Relaxed surfaces of Ir3B2Zn (I-4m2)

Miller indices refer to the conventional cell with roughly a = 2.8 Å, c = 17.7 Å. A slab's termination, or an adsorbate's site, needn't be the most stable one. Unless it was free, the lattice is the bulk crystal's, which may come from another functional.

A (001) slab (4 B, 6 Ir and 2 Zn atoms), relaxed in RPBE with the first 7 atoms held:
12
Lattice="2.8307 0 0 0 5.6615 0 0 0 23.4543" pbc="T T F"
Zn 1.415 5.661 6.169
Ir 0 1.42 7.914
Ir 0 4.241 7.923
B 1.415 0 8.84
B 1.415 2.831 8.84
Ir 1.415 1.415 10.477
Ir 1.415 4.246 10.477
B 0 1.418 12.11
B 0 4.245 12.157
Ir 1.415 2.838 13.044
Ir 1.415 5.657 13.041
Zn 0 1.414 14.797

A (001) slab with C added as an adsorbate (8 B, 1 C, 12 Ir and 4 Zn atoms), relaxed in RPBE with the first 14 atoms held:
25
Lattice="5.6615 0 0 0 5.6615 0 0 0 23.4543" pbc="T T F"
Zn 1.415 5.661 6.169
Zn 4.246 5.661 6.169
Ir 0 1.42 7.914
Ir 2.831 1.42 7.914
Ir 0 4.241 7.923
Ir 2.831 4.241 7.923
B 1.415 0 8.84
B 4.246 0 8.84
B 1.415 2.831 8.84
B 4.246 2.831 8.84
Ir 1.415 1.415 10.477
Ir 4.246 1.415 10.477
Ir 1.415 4.246 10.477
Ir 4.246 4.246 10.477
B 2.836 1.388 12.116
B 5.656 1.388 12.116
B 0.005 4.241 12.119
B 2.826 4.241 12.119
Ir 1.415 2.799 13.017
Ir 4.246 2.846 13.018
Ir 4.246 5.655 13.021
Ir 1.415 5.591 13.155
C 1.415 0.596 14.956
Zn 2.99 1.786 15.003
Zn 5.502 1.786 15.003

A (001) slab (8 B, 12 Ir and 4 Zn atoms), relaxed in RPBE with the first 14 atoms held:
24
Lattice="5.6615 0 0 0 5.6615 0 0 0 23.4543" pbc="T T F"
Zn 1.415 5.661 6.169
Zn 4.246 5.661 6.169
Ir 0 1.42 7.914
Ir 2.831 1.42 7.914
Ir 0 4.241 7.923
Ir 2.831 4.241 7.923
B 1.415 0 8.84
B 4.246 0 8.84
B 1.415 2.831 8.84
B 4.246 2.831 8.84
Ir 1.415 1.415 10.477
Ir 4.246 1.415 10.477
Ir 1.415 4.246 10.477
Ir 4.246 4.246 10.477
B 2.832 1.425 12.107
B 5.66 1.425 12.107
B 0 4.252 12.156
B 2.83 4.252 12.156
Ir 1.415 0.002 13.037
Ir 4.246 0.002 13.036
Ir 1.415 2.844 13.041
Ir 4.246 2.844 13.041
Zn 0 1.419 14.793
Zn 2.831 1.419 14.793

A (001) slab with CH3 added as an adsorbate (8 B, 1 C, 3 H, 12 Ir and 4 Zn atoms), relaxed in RPBE with the first 14 atoms held:
28
Lattice="5.6615 0 0 0 5.6615 0 0 0 23.4543" pbc="T T F"
Zn 1.415 5.661 6.169
Zn 4.246 5.661 6.169
Ir 0 1.42 7.914
Ir 2.831 1.42 7.914
Ir 0 4.241 7.923
Ir 2.831 4.241 7.923
B 1.415 0 8.84
B 4.246 0 8.84
B 1.415 2.831 8.84
B 4.246 2.831 8.84
Ir 1.415 1.415 10.477
Ir 4.246 1.415 10.477
Ir 1.415 4.246 10.477
Ir 4.246 4.246 10.477
B 0 1.424 12.13
B 2.832 1.424 12.111
B 0 4.246 12.166
B 2.832 4.246 12.169
Ir 1.413 0.004 13.027
Ir 4.251 0.004 13.027
Ir 1.414 2.834 13.036
Ir 4.25 2.834 13.037
Zn 2.832 1.41 14.761
Zn 0.008 1.398 15.038
C 5.649 1.422 17.047
H 5.158 0.513 17.424
H 5.102 2.305 17.407
H 1.006 1.459 17.46
